LaTlOSe2 (Aem2)

This crystal was modelled from LaInOSe2 (Aem2; itself a constructed crystal) by replacing In by Tl.

PBEsol: plane-wave DFT (our DFT code), gave the structure
HSE06: hybrid DFT (our DFT code), relaxed for itself
SevenNet-0+D3(BJ): machine-learned potential, relaxed for itself

Computing times, on virtual CPUs of a shared AMD EPYC server
Method | k-points | One run
PBEsol (our DFT code) | 2×6×6 | 45 s on 1 CPU
r2SCAN (VASP) | 2×6×6 | not given
TM (VASP) | 2×6×6 | not given
PBE0 (our DFT code) | 2×5×5 | 1.8 min on 2 CPUs
HSE06 (our DFT code) | 2×5×5 | 1.7 min on 2 CPUs
SevenNet-0+D3(BJ) | n/a | under 1 s on 1 CPU
One run is the wall time to compute the 10-atom cell from scratch, at fixed geometry with those k-points, plus any analysis of its bands, orbitals and charges, which differs between methods. Semilocal runs correct the energies, forces and stresses of PBE0 (our DFT code) and HSE06 (our DFT code) for a coarse k-mesh, and a single run's time leaves them out.

The relaxed crystal lies within 0.1 Å of the higher symmetry P4/nmm. In a test of crystals so near a higher symmetry, about one in twenty had stopped over 1 meV per atom short of its minimum. Spin-orbit coupling is left out of the properties listed below, though the crystal holds Tl. The HSE06 k-mesh is coarse, which can put its gap about 0.05 eV off.

The crystal is orthorhombic (Aem2). Its primitive cell in extended XYZ format, in Å:
10
Lattice="13.355 0 0 0 2.9362 2.9358 0 -2.9362 2.9358" pbc="T T T"
O 0 0 4.491
O 0 0 1.555
Se 2.645 -1.468 3.022
Se 10.71 1.468 3.022
Se 5.463 1.468 3.027
Se 7.892 -1.468 3.027
Tl 5.219 -1.468 3.033
Tl 8.136 1.468 3.033
La 1.19 1.468 3.023
La 12.165 -1.468 3.023

La has 4 O at 2.39 Å; Tl has 6 Se at 2.57 to 2.95 Å.

Property | PBEsol | HSE06 | SevenNet-0+D3(BJ)
Band gap (eV) | 0.45 | 1.54 | n/a
Formation energy (eV/atom) | −1.635 | −1.729 | −1.657
Volume per atom (Å³) | 23.02 | 23.69 | 23.36
Harmonic-mean electron mass (m_e) | 1.076 | 1.318 | n/a
Harmonic-mean hole mass (m_e) | 0.49 | n/a | n/a
Highest TO phonon at Γ (cm⁻¹) | 432 | n/a | 412

In PBEsol the gap is nearly direct; the valence edge is mainly Se p; the conduction edge is mainly Se p and Tl s. PBE0 typically makes a semiconductor's gap 0.5 eV too wide. The hybrid PBE0 in our DFT code disagrees on the band gap, giving 2.22 eV.

At 0 K, PBEsol finds a vibration that is very soft or unstable.